Relaxed surfaces of Sn2WMgO6 (R3)

Miller indices refer to the conventional cell with roughly a = 5.2 Å, c = 21.5 Å. A slab's termination, or an adsorbate's site, needn't be the most stable one. Unless it was free, the lattice is the bulk crystal's, which may come from another functional.

A (0001) slab (2 Mg, 12 O, 4 Sn and 2 W atoms), relaxed in r2SCAN with the first 8 atoms held:
20
Lattice="5.1283 0 0 -2.5642 4.4413 0 0 0 26.395" pbc="T T F"
O 0.818 1.594 10.659
O -1.593 2.935 10.659
O 0.774 4.353 10.659
Sn 0 0 11.798
Sn 0 2.961 14.597
O 1.75 0.114 15.738
O 4.154 1.458 15.738
O 1.788 2.869 15.738
Sn 0 0 7.37
O -0.816 1.594 8.511
O 1.591 2.938 8.511
O -0.776 4.35 8.511
Mg 2.564 1.48 9.583
W 0 2.961 9.587
Mg 0 0 16.808
W 2.564 1.48 16.815
O 3.381 0.113 17.886
O 0.972 1.456 17.886
O 3.34 2.872 17.886
Sn 0 2.961 19.027
